Computed properties of BaSr2CaSb2O (I4mm)

BaSr2CaSb2O was derived from BaSr3Sb2O (I4mm; itself a constructed crystal) by replacing 33.3% of the Sr by Ca in an ordered pattern.

We optimised the atoms and lattice with plane-wave HSE06 in our DFT code, keeping the symmetry. For comparison we relaxed it with r2SCAN (our DFT code) and the machine-learned potential MACE-MPA-0.

Computing times, on virtual CPUs of a shared AMD EPYC server
Method | k-points | One run
HSE06 (our DFT code) | 6×6×6 | 64 s on 6 CPUs
r2SCAN (our DFT code) | 6×6×6 | 83 s on 1 CPU
rSCAN (VASP) | 6×6×6 | not given
DD-PBE0 (VASP) | 3×3×3 | not given
MACE-MPA-0 | n/a | under 1 s on 1 CPU
One run is the wall time to compute the 7-atom cell from scratch, at fixed geometry with those k-points, plus any analysis of its bands, orbitals and charges, which differs between methods. One run of DD-PBE0 (VASP) leaves out the run for its permittivity.

Spin-orbit coupling is left out of the properties listed below, though the crystal holds Sb.

Property | Method and value
Band gap (eV) | HSE06 gives 1.51, r2SCAN gives 1.27
Formation energy (eV/atom) | HSE06 gives −1.689, r2SCAN gives −1.806, MACE-MPA-0 gives −1.591
Volume per atom (Å³) | HSE06 gives 31.26, r2SCAN gives 31.35, MACE-MPA-0 gives 31.38
Bulk modulus (GPa) | HSE06 gives 36, r2SCAN gives 37, MACE-MPA-0 gives 35

In HSE06 the gap is direct. LDA in the program VASP disagrees on the band gap, giving 0.69 eV. Local-orbital PBEsol in the program CP2K disagrees on the band gap, giving 0.76 eV.

At 0 K, PBEsol in our DFT code finds no imaginary vibration at the zone centre. Its HSE06 energy of mixing from BaSr3Sb2O and BaCa3Sb2O in the I4mm structure is +46 meV/atom.

data_BaSr2CaSb2O
_symmetry_space_group_name_H-M 'I4mm'
_symmetry_Int_Tables_number 107
_cell_length_a 4.968
_cell_length_b 4.968
_cell_length_c 17.734
_cell_angle_alpha 90
_cell_angle_beta 90
_cell_angle_gamma 90
loop_
_atom_site_label
_atom_site_fract_x
_atom_site_fract_y
_atom_site_fract_z
O1 0 0 0.798
Ca1 0 0 0.6681
Sr1 0 0.5 0.3203
Sb1 0 0 0.4595
Sb2 0 0 0.1904
Ba1 0 0 0.004